Relaxed crystal structures

MoOF3 (P21/c), relaxed in r2SCAN:
{"group": "P2_1/c", "cell": {"a": 5.361, "b": 5.703, "c": 9.36, "beta": 96.65}, "sites": [["Mo", "4e", 0.176, 0.864, 0.1423], ["O", "4e", 0.4512, -0.1056, 0.2382], ["F", "4e", 0.2027, 0.0957, 0.9877], ["F", "4e", 0.0003, 0.6232, 0.2499], ["F", "4e", 0.2256, 0.632, 0.0089]]}

BiMoO4 (P-1), relaxed in r2SCAN:
{"group": "P-1", "cell": {"a": 5.302, "b": 5.675, "c": 5.375, "alpha": 90.59, "beta": 97.03, "gamma": 92.02}, "sites": [["Bi", "2i", 0.4828, 0.7238, 0.2768], ["Mo", "2i", -0.003, 0.1748, 0.2347], ["O", "2i", 0.2055, 0.0832, 0.9783], ["O", "2i", 0.2069, 0.9203, 0.4775], ["O", "2i", 0.2808, 0.3864, 0.3814], ["O", "2i", 0.7794, 0.393, 0.1325]]}

ZnMo8O10 (I41md), relaxed in r2SCAN:
{"group": "I4_1md", "cell": {"a": 5.89, "c": 24.87}, "sites": [["Zn", "4a", 0, 0, 0], ["Mo", "8b", 0, 0.2165, 0.3706], ["Mo", "8b", 0, 0.223, 0.6935], ["Mo", "8b", 0, 0.2262, 0.5426], ["Mo", "8b", 0, 0.2617, 0.8662], ["O", "8b", 0, 0.2248, 0.2887], ["O", "8b", 0, 0.2231, 0.454], ["O", "8b", 0, 0.2344, 0.7829], ["O", "8b", 0, 0.2368, 0.9477], ["O", "8b", 0, 0.242, 0.1173]]}
